Relaxed surfaces of Ge7Ni2Ga2V2 (Imm2)

Miller indices refer to the conventional cell with roughly a = 4.0 Å, b = 43.9 Å, c = 5.6 Å. A slab's termination, or an adsorbate's site, needn't be the most stable one. Unless it was free, the lattice is the bulk crystal's, which may come from another functional.

A (010) slab (4 Ga, 14 Ge, 4 Ni and 4 V atoms), relaxed in r2SCAN with the first 12 atoms held:
26
Lattice="3.9556 0 0 0 5.5876 0 0 0 34.5928" pbc="T T F"
V 0 1.342 13.221
Ni 1.978 2.735 13.23
Ga 0 4.095 13.166
Ga 1.978 1.264 15.12
V 1.978 4.132 15.146
Ni 0 5.474 15.064
Ge 0 4.327 17.064
Ge 1.978 2.741 17.197
Ge 0 0.011 19.148
Ge 1.978 1.422 19.231
Ge 1.978 2.849 21.218
Ge 0 4.26 21.201
Ge 0 5.376 7.069
Ge 1.978 1.196 7.645
Ga 0 4.095 9.312
V 0 1.379 9.378
Ni 1.978 2.674 9.402
Ni 0 5.524 11.248
Ga 1.978 1.297 11.323
V 1.978 4.128 11.253
Ge 1.978 1.45 23.225
Ge 0 0.023 23.257
Ge 1.978 2.829 25.264
Ge 0 4.282 25.337
Ge 1.978 0.986 26.842
Ge 0 5.352 27.643

A (010) slab (8 Ga, 28 Ge, 8 Ni and 8 V atoms), relaxed in r2SCAN:
52
Lattice="6.846 0 0 2.275 6.4569 0 0 0 36.544" pbc="T T F"
Ge 6.977 0.695 7.484
Ge 3.98 5.283 7.977
Ge 7.882 3.012 9.012
Ge 3.515 0.115 9.161
Ge 8.092 5.594 9.208
Ge 3.439 2.664 9.279
Ge 6.915 2.385 11.206
Ge 4.636 3.277 11.342
Ge 4.638 5.746 11.253
Ge 2.258 6.386 11.341
Ge 1.112 3.155 13.285
Ge 5.676 6.435 13.327
Ge 3.573 2.509 13.437
Ge 8.115 5.7 13.457
V 2.253 3.98 15.347
V 4.548 0.765 15.367
Ga 6.768 2.326 15.386
Ni 4.501 3.155 15.443
Ga 4.472 5.564 15.4
Ni 9.056 6.374 15.451
V 1.122 0.762 17.293
Ga 3.372 2.356 17.341
Ni 7.964 3.179 17.276
V 5.689 3.992 17.293
Ga 7.934 5.579 17.345
Ni 5.681 6.411 17.284
Ga 6.796 2.35 19.199
Ga 4.509 5.585 19.204
V 4.551 0.763 19.251
Ni 4.543 3.183 19.26
V 2.26 3.991 19.251
Ni 9.101 6.408 19.268
Ga 3.334 2.335 21.145
Ni 7.918 3.145 21.093
Ni 5.639 6.384 21.101
V 1.116 0.751 21.197
V 5.685 3.994 21.177
Ga 7.905 5.554 21.158
Ge 6.977 2.472 23.087
Ge 4.71 5.737 23.107
Ge 4.539 3.206 23.217
Ge 2.25 6.383 23.259
Ge 3.498 0.049 25.202
Ge 1.12 3.157 25.203
Ge 3.501 2.517 25.291
Ge 8.052 5.613 25.338
Ge 6.955 2.366 27.336
Ge 4.577 5.893 27.265
Ge 4.652 3.343 27.383
Ge 9.02 6.241 27.532
Ge 2.843 2.055 28.567
Ge 8.114 3.924 29.06

A (071) slab (12 Ga, 42 Ge, 12 Ni and 12 V atoms), relaxed in r2SCAN with the first 43 atoms held:
78
Lattice="3.9556 0 0 1.9778 29.4238 0 0 0 29.921" pbc="T T F"
Ga 3.956 16.776 11.732
Ge 1.978 6.33 11.784
Ge 1.978 3.933 12.15
V 3.956 12.085 12.271
Ge 1.978 22.667 12.293
Ni 3.956 9.74 12.408
Ge 1.978 20.265 12.729
Ge 3.956 7.484 12.881
Ge 3.956 26.1 13.037
V 1.978 15.41 13.052
Ni 1.978 13.003 13.318
Ge 3.956 23.667 13.292
Ga 1.978 10.614 13.474
Ge 3.956 0.03 13.78
V 3.956 18.702 13.857
Ni 3.956 16.342 14.087
Ge 1.978 27.025 14.103
Ga 3.956 13.955 14.291
Ge 1.978 3.397 14.537
Ge 1.978 0.969 14.835
Ni 1.978 19.533 14.915
Ga 1.978 17.199 15.145
Ge 3.956 6.772 15.216
Ge 3.956 4.348 15.58
V 1.978 12.5 15.635
Ge 3.956 23.024 15.63
Ga 3.956 20.49 15.906
Ge 1.978 10.044 15.959
Ge 1.978 7.647 16.325
V 3.956 15.798 16.446
Ge 1.978 26.381 16.468
Ni 3.956 13.454 16.583
Ge 1.978 23.979 16.903
Ge 3.956 11.197 17.055
Ge 1.978 0.39 17.212
V 1.978 19.124 17.227
Ni 1.978 16.717 17.492
Ge 3.956 27.38 17.467
Ga 1.978 14.327 17.649
Ge 3.956 3.744 17.955
V 3.956 22.416 18.032
Ge 3.956 1.315 18.278
Ni 3.956 20.056 18.261
Ge 3.956 14.025 7.695
Ge 1.978 15.557 8.181
Ge 3.956 21.906 8.399
Ge 1.978 17.808 9.095
Ge 3.956 19.384 9.069
Ge 1.978 22.718 9.745
Ni 3.956 12.576 9.968
V 3.956 14.799 10.01
Ge 1.978 25.175 10.019
Ge 3.956 29.042 10.08
Ge 3.956 26.55 10.578
Ni 1.978 15.903 10.657
Ge 3.956 3.004 10.996
Ga 1.978 13.379 10.968
Ge 3.956 0.518 11.314
Ge 3.956 19.332 11.494
V 1.978 8.759 11.677
Ga 3.956 17.658 18.477
Ge 1.978 6.947 18.751
Ni 1.978 23.293 19.127
Ge 1.978 4.521 19.27
Ge 3.956 8.275 19.251
Ga 1.978 20.948 19.288
Ge 3.956 10.68 19.5
V 1.978 16.129 19.771
Ge 1.978 13.625 20.152
Ga 3.956 23.964 20.215
V 3.956 19.507 20.602
Ni 3.956 17.135 20.772
Ge 1.978 11.268 20.889
Ge 3.956 14.883 21.09
V 1.978 22.851 21.44
Ga 1.978 18.108 21.566
Ni 1.978 20.49 21.58
Ga 3.956 21.522 22.343

A (071) slab (12 Ga, 42 Ge, 12 Ni and 12 V atoms), relaxed in r2SCAN with the first 43 atoms held:
78
Lattice="3.9556 0 0 1.9778 29.4238 0 0 0 29.921" pbc="T T F"
Ga 3.956 16.776 11.732
Ge 1.978 6.33 11.784
Ge 1.978 3.933 12.15
V 3.956 12.085 12.271
Ge 1.978 22.667 12.293
Ni 3.956 9.74 12.408
Ge 1.978 20.265 12.729
Ge 3.956 7.484 12.881
Ge 3.956 26.1 13.037
V 1.978 15.41 13.052
Ni 1.978 13.003 13.318
Ge 3.956 23.667 13.292
Ga 1.978 10.614 13.474
Ge 3.956 0.03 13.78
V 3.956 18.702 13.857
Ni 3.956 16.342 14.087
Ge 1.978 27.025 14.103
Ga 3.956 13.955 14.291
Ge 1.978 3.397 14.537
Ge 1.978 0.969 14.835
Ni 1.978 19.533 14.915
Ga 1.978 17.199 15.145
Ge 3.956 6.772 15.216
Ge 3.956 4.348 15.58
V 1.978 12.5 15.635
Ge 3.956 23.024 15.63
Ga 3.956 20.49 15.906
Ge 1.978 10.044 15.959
Ge 1.978 7.647 16.325
V 3.956 15.798 16.446
Ge 1.978 26.381 16.468
Ni 3.956 13.454 16.583
Ge 1.978 23.979 16.903
Ge 3.956 11.197 17.055
Ge 1.978 0.39 17.212
V 1.978 19.124 17.227
Ni 1.978 16.717 17.492
Ge 3.956 27.38 17.467
Ga 1.978 14.327 17.649
Ge 3.956 3.744 17.955
V 3.956 22.416 18.032
Ge 3.956 1.315 18.278
Ni 3.956 20.056 18.261
Ge 3.956 14.029 7.692
Ge 1.978 15.559 8.188
Ge 3.956 21.909 8.407
Ge 1.978 17.813 9.107
Ge 3.956 19.385 9.066
Ge 1.978 22.716 9.746
Ni 3.956 12.572 9.969
V 3.956 14.798 10.011
Ge 1.978 25.173 10.017
Ge 3.956 29.035 10.079
Ge 3.956 26.543 10.574
Ni 1.978 15.899 10.66
Ge 3.956 2.991 11.012
Ga 1.978 13.378 10.967
Ge 3.956 0.506 11.301
Ge 3.956 19.334 11.493
V 1.978 8.76 11.674
Ga 3.956 17.656 18.476
Ge 1.978 6.953 18.75
Ni 1.978 23.294 19.117
Ge 1.978 4.522 19.226
Ge 3.956 8.27 19.261
Ga 1.978 20.948 19.275
Ge 3.956 10.675 19.501
V 1.978 16.132 19.776
Ge 1.978 13.622 20.153
Ga 3.956 24.131 20.2
V 3.956 19.495 20.597
Ni 3.956 17.13 20.772
Ge 1.978 11.265 20.885
Ge 3.956 14.881 21.083
V 1.978 22.911 21.331
Ga 1.978 18.108 21.577
Ni 1.978 20.484 21.563
Ga 3.956 21.561 22.219

A (0 11 1) slab (16 Ga, 56 Ge, 16 Ni and 16 V atoms), relaxed in r2SCAN with the first 39 atoms held:
104
Lattice="3.9556 0 0 1.9778 37.7855 0 0 0 27.4104" pbc="T T F"
V 3.956 18.582 11.83
V 1.978 21.978 11.893
V 3.956 25.394 11.92
V 1.978 28.782 11.977
Ni 1.978 19.722 12.544
Ge 1.978 12.903 12.688
Ge 3.956 16.258 12.689
Ni 3.956 23.105 12.71
Ni 1.978 26.532 12.722
Ge 3.956 2.575 12.794
Ge 1.978 6.011 12.777
Ge 3.956 9.461 12.771
Ni 3.956 29.827 12.825
Ge 1.978 33.389 12.751
Ge 3.956 36.849 12.827
Ga 3.956 20.809 13.391
Ga 1.978 24.249 13.45
Ge 1.978 17.626 13.504
Ge 3.956 0.259 13.58
Ge 1.978 3.713 13.629
Ge 3.956 7.159 13.598
Ge 1.978 10.619 13.579
Ge 3.956 14.002 13.576
Ga 3.956 27.601 13.565
Ga 1.978 30.979 13.58
Ge 3.956 34.602 13.782
V 3.956 23.127 15.081
V 1.978 26.523 15.144
V 3.956 29.938 15.171
V 1.978 33.327 15.228
Ni 1.978 24.266 15.795
Ge 1.978 17.447 15.939
Ge 3.956 20.803 15.94
Ge 3.956 0.148 16.002
Ge 3.956 7.12 16.044
Ge 1.978 10.556 16.028
Ge 3.956 14.006 16.022
Ni 3.956 27.65 15.961
Ni 1.978 31.076 15.973
Ge 3.956 23.364 7.638
V 3.956 14.112 8.807
V 1.978 17.518 8.767
V 3.956 20.96 8.764
V 1.978 24.197 8.922
Ge 1.978 8.386 9.091
Ge 1.978 35.776 9.102
Ge 3.956 5.018 9.289
Ni 1.978 15.265 9.31
Ge 1.978 28.789 9.266
Ge 3.956 11.756 9.354
Ni 3.956 18.594 9.371
Ni 1.978 21.966 9.509
Ni 3.956 25.226 9.55
Ge 1.978 1.312 10.092
Ga 3.956 16.34 10.156
Ga 1.978 19.705 10.194
Ge 3.956 2.732 10.295
Ge 1.978 6.197 10.284
Ge 3.956 9.412 10.276
Ge 1.978 13.137 10.26
Ga 1.978 26.503 10.296
Ge 3.956 32.136 10.267
Ge 1.978 33.573 10.309
Ge 3.956 36.675 10.329
Ga 3.956 23.044 10.404
Ge 3.956 29.769 10.448
Ge 1.978 3.726 16.087
Ni 3.956 34.392 16.064
Ga 3.956 25.338 16.625
Ga 1.978 28.793 16.712
Ge 1.978 22.168 16.769
Ga 3.956 32.166 16.787
Ga 1.978 35.539 16.814
Ge 1.978 1.428 16.923
Ge 1.978 8.249 16.935
Ge 3.956 11.701 16.863
Ge 1.978 15.153 16.896
Ge 3.956 18.548 16.854
Ge 3.956 4.869 16.993
V 3.956 27.568 18.313
V 1.978 31.072 18.401
V 3.956 0.221 18.533
V 3.956 34.533 18.457
Ni 1.978 28.725 19.062
Ni 3.956 32.18 19.132
Ni 1.978 1.355 19.194
Ge 3.956 25.171 19.22
Ni 1.978 35.701 19.159
Ge 3.956 11.507 19.341
Ge 1.978 22.125 19.258
Ge 3.956 5.269 19.449
Ge 1.978 7.419 19.393
Ge 1.978 14.926 19.362
Ge 3.956 18.274 19.379
Ge 3.956 8.987 19.526
Ge 1.978 19.708 19.522
Ga 3.956 2.683 19.553
Ga 3.956 29.875 19.627
Ga 1.978 33.364 19.693
Ge 1.978 26.611 19.847
Ga 3.956 36.827 19.82
Ge 1.978 12.617 20.354
Ge 3.956 16.051 20.539
Ge 3.956 23.027 20.471

A (0 11 1) slab (16 Ga, 56 Ge, 16 Ni and 16 V atoms), relaxed in r2SCAN with the first 39 atoms held:
104
Lattice="3.9556 0 0 1.9778 37.7855 0 0 0 27.4104" pbc="T T F"
V 3.956 18.582 11.83
V 1.978 21.978 11.893
V 3.956 25.394 11.92
V 1.978 28.782 11.977
Ni 1.978 19.722 12.544
Ge 1.978 12.903 12.688
Ge 3.956 16.258 12.689
Ni 3.956 23.105 12.71
Ni 1.978 26.532 12.722
Ge 3.956 2.575 12.794
Ge 1.978 6.011 12.777
Ge 3.956 9.461 12.771
Ni 3.956 29.827 12.825
Ge 1.978 33.389 12.751
Ge 3.956 36.849 12.827
Ga 3.956 20.809 13.391
Ga 1.978 24.249 13.45
Ge 1.978 17.626 13.504
Ge 3.956 0.259 13.58
Ge 1.978 3.713 13.629
Ge 3.956 7.159 13.598
Ge 1.978 10.619 13.579
Ge 3.956 14.002 13.576
Ga 3.956 27.601 13.565
Ga 1.978 30.979 13.58
Ge 3.956 34.602 13.782
V 3.956 23.127 15.081
V 1.978 26.523 15.144
V 3.956 29.938 15.171
V 1.978 33.327 15.228
Ni 1.978 24.266 15.795
Ge 1.978 17.447 15.939
Ge 3.956 20.803 15.94
Ge 3.956 0.148 16.002
Ge 3.956 7.12 16.044
Ge 1.978 10.556 16.028
Ge 3.956 14.006 16.022
Ni 3.956 27.65 15.961
Ni 1.978 31.076 15.973
Ge 3.956 23.346 7.641
V 3.956 14.157 8.796
V 1.978 17.523 8.771
V 3.956 20.951 8.765
V 1.978 24.208 8.913
Ge 3.956 4.9 9.087
Ge 1.978 35.753 9.095
Ge 3.956 11.786 9.224
Ni 1.978 15.277 9.313
Ge 1.978 28.785 9.255
Ni 3.956 18.605 9.372
Ni 1.978 21.974 9.496
Ni 3.956 25.227 9.55
Ge 1.978 8.235 9.726
Ge 1.978 1.275 10.076
Ge 3.956 9.528 10.25
Ge 1.978 13.125 10.24
Ga 3.956 16.354 10.165
Ga 1.978 19.713 10.198
Ge 3.956 2.688 10.282
Ge 1.978 5.849 10.294
Ga 1.978 26.503 10.297
Ge 3.956 32.121 10.286
Ge 1.978 33.559 10.31
Ge 3.956 36.645 10.332
Ga 3.956 23.043 10.402
Ge 3.956 29.753 10.447
Ge 1.978 3.726 16.087
Ni 3.956 34.392 16.067
Ga 3.956 25.338 16.623
Ga 1.978 28.793 16.715
Ge 1.978 22.169 16.768
Ga 3.956 32.164 16.787
Ga 1.978 35.543 16.817
Ge 1.978 1.425 16.92
Ge 1.978 8.252 16.936
Ge 3.956 11.704 16.862
Ge 1.978 15.154 16.9
Ge 3.956 18.549 16.852
Ge 3.956 4.867 16.988
V 3.956 27.569 18.317
V 1.978 31.076 18.404
V 3.956 0.23 18.533
V 3.956 34.531 18.459
Ni 1.978 28.736 19.064
Ni 3.956 32.192 19.131
Ni 1.978 1.363 19.19
Ge 3.956 25.173 19.219
Ni 1.978 35.703 19.166
Ge 3.956 11.532 19.329
Ge 1.978 22.116 19.257
Ge 3.956 5.273 19.446
Ge 1.978 7.42 19.389
Ge 1.978 14.886 19.38
Ge 3.956 18.272 19.372
Ge 3.956 9.004 19.486
Ge 1.978 19.696 19.527
Ga 3.956 2.685 19.566
Ga 3.956 29.884 19.625
Ga 1.978 33.368 19.702
Ge 1.978 26.615 19.844
Ga 3.956 36.838 19.804
Ge 1.978 12.59 20.421
Ge 3.956 16.015 20.445
Ge 3.956 23.024 20.464

A (011) slab (16 Ga, 56 Ge, 16 Ni and 16 V atoms), relaxed in r2SCAN with the first 40 atoms held:
104
Lattice="7.9111 0 0 1.9778 22.1608 0 0 0 25.2658" pbc="T T F"
Ni 3.956 8.792 10.775
Ni 7.911 8.792 10.775
Ge 1.978 20.685 10.856
Ge 5.933 20.685 10.856
Ge 3.956 4.756 11.413
Ge 7.911 4.756 11.413
Ge 1.978 16.589 11.444
Ge 5.933 16.589 11.444
V 3.956 14.662 11.492
V 7.911 14.662 11.492
Ga 1.978 12.693 11.705
Ga 5.933 12.693 11.705
Ge 3.956 0.71 11.962
Ge 7.911 0.71 11.962
V 3.956 10.803 11.987
V 7.911 10.803 11.987
Ga 1.978 8.91 12.148
Ga 5.933 8.91 12.148
Ge 1.978 18.817 12.443
Ge 5.933 18.817 12.443
Ge 1.978 4.851 12.823
Ge 5.933 4.851 12.823
Ni 1.978 14.75 12.834
Ni 5.933 14.75 12.834
Ge 1.978 0.888 13.363
Ge 5.933 0.888 13.363
Ni 1.978 10.97 13.369
Ni 5.933 10.97 13.369
Ge 3.956 19.077 13.831
Ge 7.911 19.077 13.831
Ge 1.978 7.035 13.875
Ge 5.933 7.035 13.875
Ga 3.956 14.979 14.193
Ga 7.911 14.979 14.193
Ge 1.978 3.06 14.489
Ge 5.933 3.06 14.489
V 1.978 13.105 14.511
V 5.933 13.105 14.511
Ga 3.956 11.204 14.71
Ga 7.911 11.204 14.71
Ge 6.38 4.313 7.027
Ni 2.002 13.666 7.438
Ni 5.893 13.662 7.429
Ge 6.461 0.233 7.524
Ge 0.805 4.561 7.895
Ni 1.972 10.343 7.876
Ni 5.93 10.288 7.879
Ge 4.454 18.311 8.026
Ge 5.906 6.563 8.144
Ge 2.033 6.666 8.094
Ge 0.949 0.313 8.313
Ga 7.897 14.155 8.573
Ga 3.953 14.206 8.653
Ge 5.993 2.429 8.755
Ge 6.901 18.493 8.818
Ge 1.908 2.516 8.873
Ga 3.958 10.457 9.118
Ga 7.9 10.476 9.119
V 1.981 12.29 9.082
V 5.918 12.276 9.07
Ge 3.964 20.456 9.38
Ge 7.936 20.681 9.36
V 1.965 8.65 9.518
V 5.941 8.561 9.508
Ge 3.95 6.663 9.809
Ge 7.932 6.673 9.818
Ge 3.952 16.542 9.791
Ge 7.932 16.482 9.757
Ge 3.993 2.55 10.231
Ge 7.825 2.547 10.378
Ni 3.957 12.555 10.384
Ni 7.908 12.569 10.38
Ge 3.951 21.233 14.94
V 5.947 9.19 14.981
V 1.97 9.253 14.971
Ge 7.894 21.245 15.093
Ge 7.941 7.341 15.547
Ge 3.951 7.38 15.522
Ge 8.026 17.25 15.525
Ni 3.956 13.288 15.844
Ni 7.91 13.293 15.849
Ge 3.776 17.544 15.765
Ge 3.942 3.117 15.985
Ge 7.927 3.37 15.961
Ni 3.993 9.524 16.367
Ni 7.873 9.524 16.359
Ge 3.02 5.348 16.496
Ge 2.018 21.252 16.495
Ge 5.845 21.435 16.468
V 4.26 15.311 16.877
V 7.634 15.352 16.893
Ge 0.954 1.316 16.961
Ge 5.97 17.214 17.111
Ge 0.587 5.514 17.217
Ga 1.984 13.775 17.247
Ga 5.935 10.606 17.34
V 3.373 11.622 17.275
V 8.479 11.624 17.293
Ga 5.932 13.287 17.326
Ga 1.971 9.578 17.614
Ge 2.576 18.992 17.601
Ge 5.056 19.379 17.631
Ge 1.973 16.235 17.722
Ge 3.356 1.397 17.783

A (010) slab (16 Ga, 56 Ge, 16 Ni and 16 V atoms), relaxed in r2SCAN:
104
Lattice="7.9111 0 0 0 11.1752 0 0 0 36.544" pbc="T T F"
Ge 6.391 10.262 7.456
Ge 4.447 4.93 7.554
Ge 2.05 4.773 8.245
Ge 4.005 10.41 8.16
Ge 7.287 1.187 9.01
Ge 0.599 6.868 9.044
Ge 5.471 2.976 9.096
Ge 6.35 8.338 9.111
Ge 1.483 2.563 9.157
Ge 2.577 8.463 9.184
Ge 3.625 1.361 9.333
Ge 4.399 6.808 9.25
Ge 7.876 0.083 11.228
Ge 1.988 4.143 11.192
Ge 5.973 4.199 11.195
Ge 6.038 9.668 11.222
Ge 2.009 9.797 11.217
Ge 0.096 5.668 11.251
Ge 4.019 5.622 11.374
Ge 4.021 11.154 11.367
Ge 2.081 2.852 13.261
Ge 6.057 2.899 13.259
Ge 1.973 8.471 13.271
Ge 5.967 8.457 13.303
Ge 0.082 1.26 13.387
Ge 4.082 1.305 13.43
Ge 0.025 6.856 13.403
Ge 3.97 6.885 13.445
V 2.046 1.473 15.325
V 6.014 1.496 15.324
Ga 2.038 4.343 15.346
V 2.022 7.07 15.324
V 5.983 7.064 15.34
Ni 0.067 0.144 15.407
Ni 4.024 0.141 15.415
Ga 5.985 4.349 15.358
Ni 0.054 5.718 15.406
Ni 4.006 5.725 15.431
Ga 2.04 9.934 15.353
Ga 5.998 9.945 15.37
Ni 2.041 2.878 17.243
Ni 6.001 2.88 17.249
Ni 2.031 8.468 17.245
Ga 0.065 1.517 17.308
Ga 4.023 1.521 17.309
V 0.064 4.268 17.258
V 4.017 4.272 17.26
Ga 0.056 7.101 17.309
Ga 4.01 7.111 17.317
Ni 5.992 8.466 17.254
V 0.06 9.861 17.258
V 4.013 9.86 17.26
Ni 0.056 0.089 19.231
Ni 4.015 0.086 19.227
V 2.038 1.48 19.216
V 5.996 1.48 19.222
Ga 2.044 4.313 19.167
Ga 5.999 4.31 19.17
Ni 0.063 5.67 19.234
Ni 4.021 5.672 19.232
V 2.036 7.065 19.218
V 5.994 7.061 19.223
Ga 2.031 9.905 19.163
Ga 5.991 9.897 19.173
Ni 2.027 8.519 21.047
Ga 0.065 1.553 21.125
Ga 4.021 1.565 21.11
Ni 2.047 2.935 21.062
Ni 6.002 2.937 21.073
Ga 0.06 7.136 21.132
Ga 4.005 7.143 21.121
Ni 5.986 8.511 21.074
V 4.004 9.858 21.14
V 0.069 4.267 21.153
V 4.037 4.289 21.155
V 0.044 9.865 21.154
Ge 2.105 4.098 23.048
Ge 1.991 9.679 23.034
Ge 6.016 4.054 23.092
Ge 5.958 9.651 23.076
Ge 3.988 0.076 23.177
Ge 7.906 0.091 23.208
Ge 0.103 5.646 23.217
Ge 4.079 5.693 23.22
Ge 2.042 2.773 25.112
Ge 2.04 8.416 25.105
Ge 6.029 8.462 25.228
Ge 4.06 1.287 25.257
Ge 0.031 1.416 25.262
Ge 5.898 2.877 25.251
Ge 0.01 6.936 25.287
Ge 3.995 6.992 25.284
Ge 1.646 4.155 27.145
Ge 2.42 9.602 27.228
Ge 0.598 0.082 27.295
Ge 7.416 5.357 27.321
Ge 3.492 5.77 27.383
Ge 6.531 9.662 27.435
Ge 4.371 11.131 27.368
Ge 5.308 3.981 27.468
Ge 0.071 7.567 28.234
Ge 2.026 2.029 28.319
Ge 2.468 7.724 28.925
Ge 4.412 1.881 29.022
